Relaxed structures: Bi(0001) on KMgF3(110) (cubic perovskite structure)

The metal film is strained to fit the substrate, and the learned potential PET-MAD placed it. DFT then relaxed the substrate's upper half and the film's two nearest planes, with the rest of the film rigid.

The interface (42 Bi, 54 F, 18 K and 18 Mg atoms), relaxed in r2SCAN+rVV10:
132
Lattice="0 -7.9243 0 16.8099 -3.9621 0 0 0 31.2056" pbc="T T F"
F 9.827 -9.907 5.5
F 15.431 -9.907 5.5
F 4.224 -5.945 5.5
F 9.827 -5.945 5.5
F 15.431 -5.945 5.5
F 4.224 -1.983 5.5
K 5.484 -7.927 6.448
K 11.087 -7.927 6.448
K 16.69 -7.927 6.448
K 5.484 -3.965 6.448
K 11.087 -3.965 6.448
K 16.69 -3.965 6.448
F 2.611 -7.926 6.668
F 8.214 -7.926 6.668
F 13.818 -7.926 6.668
F 2.611 -3.963 6.668
F 8.214 -3.963 6.668
F 13.818 -3.963 6.668
Mg 8.458 -9.907 6.76
Mg 14.061 -9.907 6.76
Mg 2.854 -5.945 6.76
Mg 8.458 -5.945 6.76
Mg 14.061 -5.945 6.76
Mg 2.854 -1.983 6.76
F 12.419 -9.906 7.838
F 1.212 -5.944 7.838
F 6.816 -5.944 7.838
F 12.419 -5.944 7.838
F 1.212 -1.982 7.838
F 6.816 -1.982 7.838
F 9.647 -9.906 8.272
F 15.251 -9.906 8.272
F 4.044 -5.944 8.272
F 9.647 -5.944 8.272
F 15.251 -5.944 8.272
F 4.044 -1.981 8.272
Mg 11.207 -9.905 9.455
K 2.802 -7.924 9.455
F 5.603 -7.924 9.455
K 8.405 -7.924 9.455
F 11.207 -7.924 9.455
K 14.008 -7.924 9.455
Mg 0 -5.943 9.455
Mg 5.603 -5.943 9.455
Mg 11.207 -5.943 9.455
F 0 -3.962 9.455
K 2.802 -3.962 9.455
F 5.603 -3.962 9.455
K 8.405 -3.962 9.455
F 11.207 -3.962 9.455
K 14.008 -3.962 9.455
Mg 0 -1.981 9.455
Mg 5.603 -1.981 9.455
F 0 0 9.455
F 12.761 -9.91 10.649
F 7.157 -5.934 10.649
F 12.764 -5.939 10.644
F 1.558 -1.988 10.64
F 7.16 -1.992 10.642
F 1.554 -5.937 10.651
F 9.99 -9.904 11.067
F 15.59 -9.902 11.066
F 4.383 -5.942 11.068
F 9.988 -5.946 11.069
F 15.591 -5.947 11.068
F 4.386 -1.983 11.068
Mg 13.957 -9.907 12.166
F 2.963 -7.927 12.206
F 8.563 -7.927 12.203
F 14.176 -7.923 12.227
Mg 2.751 -5.946 12.172
Mg 8.354 -5.944 12.169
Mg 13.954 -5.941 12.166
F 2.982 -3.961 12.247
F 8.585 -3.962 12.235
F 14.181 -3.963 12.222
Mg 2.748 -1.98 12.159
Mg 8.354 -1.982 12.157
K 0.124 -7.917 12.431
K 5.726 -3.968 12.41
K 11.336 -3.961 12.4
K 5.715 -7.92 12.491
K 11.304 -7.927 12.51
K 0.105 -3.969 12.458
F 12.593 -9.907 13.437
F 1.38 -5.944 13.436
F 6.982 -5.939 13.434
F 12.57 -5.934 13.421
F 1.364 -1.974 13.412
F 6.985 -1.981 13.422
Bi 8.958 -7.674 16.045
Bi 13.77 -7.675 16.045
Bi 16.128 -11.645 16.096
Bi 4.132 -7.676 16.076
Bi 1.761 -3.722 16.072
Bi 6.544 -3.724 16.092
Bi 11.332 -3.719 16.102
Bi 6.548 -8.961 17.597
Bi 11.355 -8.952 17.605
Bi 16.153 -8.962 17.628
Bi 8.943 -5.022 17.635
Bi 13.742 -5.022 17.622
Bi 1.737 -1.051 17.609
Bi 4.144 -5.013 17.651
Bi 13.741 -10.223 20.001
Bi 1.734 -6.261 20.001
Bi 6.537 -6.261 20.001
Bi 11.339 -6.261 20.001
Bi 16.142 -6.261 20.001
Bi 4.135 -2.299 20.001
Bi 8.938 -2.299 20.001
Bi 16.142 -11.544 21.614
Bi 4.135 -7.582 21.614
Bi 8.938 -7.582 21.614
Bi 13.741 -7.582 21.614
Bi 1.734 -3.62 21.614
Bi 6.537 -3.62 21.614
Bi 11.339 -3.62 21.614
Bi 6.537 -8.902 24.012
Bi 11.339 -8.902 24.012
Bi 16.142 -8.902 24.012
Bi 4.135 -4.94 24.012
Bi 8.938 -4.94 24.012
Bi 13.741 -4.94 24.012
Bi 1.734 -0.978 24.012
Bi 13.741 -10.223 25.625
Bi 1.734 -6.261 25.625
Bi 6.537 -6.261 25.625
Bi 11.339 -6.261 25.625
Bi 16.142 -6.261 25.625
Bi 4.135 -2.299 25.625
Bi 8.938 -2.299 25.625

The strained film alone (42 Bi atoms), relaxed in r2SCAN+rVV10:
42
Lattice="0 -7.9243 0 16.8099 -3.9621 0 0 0 31.2056" pbc="T T F"
Bi 8.958 -7.674 16.045
Bi 13.77 -7.675 16.045
Bi 16.128 -11.645 16.096
Bi 4.132 -7.676 16.076
Bi 1.761 -3.722 16.072
Bi 6.544 -3.724 16.092
Bi 11.332 -3.719 16.102
Bi 6.548 -8.961 17.597
Bi 11.355 -8.952 17.605
Bi 16.153 -8.962 17.628
Bi 8.943 -5.022 17.635
Bi 13.742 -5.022 17.622
Bi 1.737 -1.051 17.609
Bi 4.144 -5.013 17.651
Bi 13.741 -10.223 20.001
Bi 1.734 -6.261 20.001
Bi 6.537 -6.261 20.001
Bi 11.339 -6.261 20.001
Bi 16.142 -6.261 20.001
Bi 4.135 -2.299 20.001
Bi 8.938 -2.299 20.001
Bi 16.142 -11.544 21.614
Bi 4.135 -7.582 21.614
Bi 8.938 -7.582 21.614
Bi 13.741 -7.582 21.614
Bi 1.734 -3.62 21.614
Bi 6.537 -3.62 21.614
Bi 11.339 -3.62 21.614
Bi 6.537 -8.902 24.012
Bi 11.339 -8.902 24.012
Bi 16.142 -8.902 24.012
Bi 4.135 -4.94 24.012
Bi 8.938 -4.94 24.012
Bi 13.741 -4.94 24.012
Bi 1.734 -0.978 24.012
Bi 13.741 -10.223 25.625
Bi 1.734 -6.261 25.625
Bi 6.537 -6.261 25.625
Bi 11.339 -6.261 25.625
Bi 16.142 -6.261 25.625
Bi 4.135 -2.299 25.625
Bi 8.938 -2.299 25.625

The substrate's slab alone (54 F, 18 K and 18 Mg atoms), relaxed in r2SCAN+rVV10:
90
Lattice="0 -7.9243 0 16.8099 -3.9621 0 0 0 31.2056" pbc="T T F"
F 9.827 -9.907 5.5
F 15.431 -9.907 5.5
F 4.224 -5.945 5.5
F 9.827 -5.945 5.5
F 15.431 -5.945 5.5
F 4.224 -1.983 5.5
K 5.484 -7.927 6.448
K 11.087 -7.927 6.448
K 16.69 -7.927 6.448
K 5.484 -3.965 6.448
K 11.087 -3.965 6.448
K 16.69 -3.965 6.448
F 2.611 -7.926 6.668
F 8.214 -7.926 6.668
F 13.818 -7.926 6.668
F 2.611 -3.963 6.668
F 8.214 -3.963 6.668
F 13.818 -3.963 6.668
Mg 8.458 -9.907 6.76
Mg 14.061 -9.907 6.76
Mg 2.854 -5.945 6.76
Mg 8.458 -5.945 6.76
Mg 14.061 -5.945 6.76
Mg 2.854 -1.983 6.76
F 12.419 -9.906 7.838
F 1.212 -5.944 7.838
F 6.816 -5.944 7.838
F 12.419 -5.944 7.838
F 1.212 -1.982 7.838
F 6.816 -1.982 7.838
F 9.647 -9.906 8.272
F 15.251 -9.906 8.272
F 4.044 -5.944 8.272
F 9.647 -5.944 8.272
F 15.251 -5.944 8.272
F 4.044 -1.981 8.272
Mg 11.207 -9.905 9.455
K 2.802 -7.924 9.455
F 5.603 -7.924 9.455
K 8.405 -7.924 9.455
F 11.207 -7.924 9.455
K 14.008 -7.924 9.455
Mg 0 -5.943 9.455
Mg 5.603 -5.943 9.455
Mg 11.207 -5.943 9.455
F 0 -3.962 9.455
K 2.802 -3.962 9.455
F 5.603 -3.962 9.455
K 8.405 -3.962 9.455
F 11.207 -3.962 9.455
K 14.008 -3.962 9.455
Mg 0 -1.981 9.455
Mg 5.603 -1.981 9.455
F 0 0 9.455
F 12.765 -9.906 10.638
F 1.559 -5.944 10.638
F 7.162 -5.944 10.638
F 12.765 -5.944 10.638
F 1.559 -1.981 10.638
F 7.162 -1.981 10.638
F 9.993 -9.906 11.072
F 15.596 -9.906 11.072
F 4.39 -5.944 11.072
F 9.993 -5.944 11.072
F 15.596 -5.944 11.072
F 4.39 -1.982 11.072
Mg 13.954 -9.907 12.15
F 2.99 -7.925 12.241
F 8.594 -7.925 12.241
F 14.197 -7.925 12.241
Mg 2.747 -5.944 12.15
Mg 8.35 -5.944 12.15
Mg 13.954 -5.944 12.15
F 2.99 -3.963 12.241
F 8.594 -3.963 12.241
F 14.197 -3.963 12.241
Mg 2.747 -1.982 12.15
Mg 8.35 -1.982 12.15
K 0.119 -7.926 12.459
K 5.722 -7.926 12.459
K 11.326 -7.926 12.459
K 0.119 -3.964 12.459
K 5.722 -3.964 12.459
K 11.326 -3.964 12.459
F 12.585 -9.907 13.409
F 1.378 -5.945 13.409
F 6.981 -5.945 13.409
F 12.585 -5.945 13.409
F 1.378 -1.983 13.409
F 6.981 -1.983 13.409

The strained film alone (42 Bi atoms), relaxed in r2SCAN+rVV10:
42
Lattice="0 -7.9243 0 16.8099 -3.9621 0 0 0 31.2056" pbc="T T F"
Bi 4.053 -7.837 14.954
Bi 8.856 -7.837 14.954
Bi 13.659 -7.837 14.954
Bi 1.652 -3.875 14.954
Bi 6.455 -3.875 14.954
Bi 11.258 -3.875 14.954
Bi 16.06 -3.875 14.954
Bi 6.455 -9.125 16.497
Bi 11.257 -9.125 16.497
Bi 16.06 -9.125 16.497
Bi 4.053 -5.163 16.497
Bi 8.856 -5.163 16.497
Bi 13.659 -5.163 16.497
Bi 1.652 -1.201 16.497
Bi 13.654 -10.359 18.861
Bi 1.647 -6.397 18.861
Bi 6.45 -6.397 18.861
Bi 11.252 -6.397 18.861
Bi 16.055 -6.397 18.861
Bi 4.048 -2.435 18.861
Bi 8.851 -2.435 18.861
Bi 16.055 -11.68 20.473
Bi 4.048 -7.717 20.473
Bi 8.851 -7.717 20.473
Bi 13.654 -7.717 20.473
Bi 1.647 -3.755 20.473
Bi 6.45 -3.755 20.473
Bi 11.252 -3.755 20.473
Bi 6.45 -9.038 22.872
Bi 11.252 -9.038 22.872
Bi 16.055 -9.038 22.872
Bi 4.048 -5.076 22.872
Bi 8.851 -5.076 22.872
Bi 13.654 -5.076 22.872
Bi 1.647 -1.114 22.872
Bi 13.654 -10.359 24.485
Bi 1.647 -6.397 24.485
Bi 6.45 -6.397 24.485
Bi 11.252 -6.397 24.485
Bi 16.055 -6.397 24.485
Bi 4.048 -2.435 24.485
Bi 8.851 -2.435 24.485
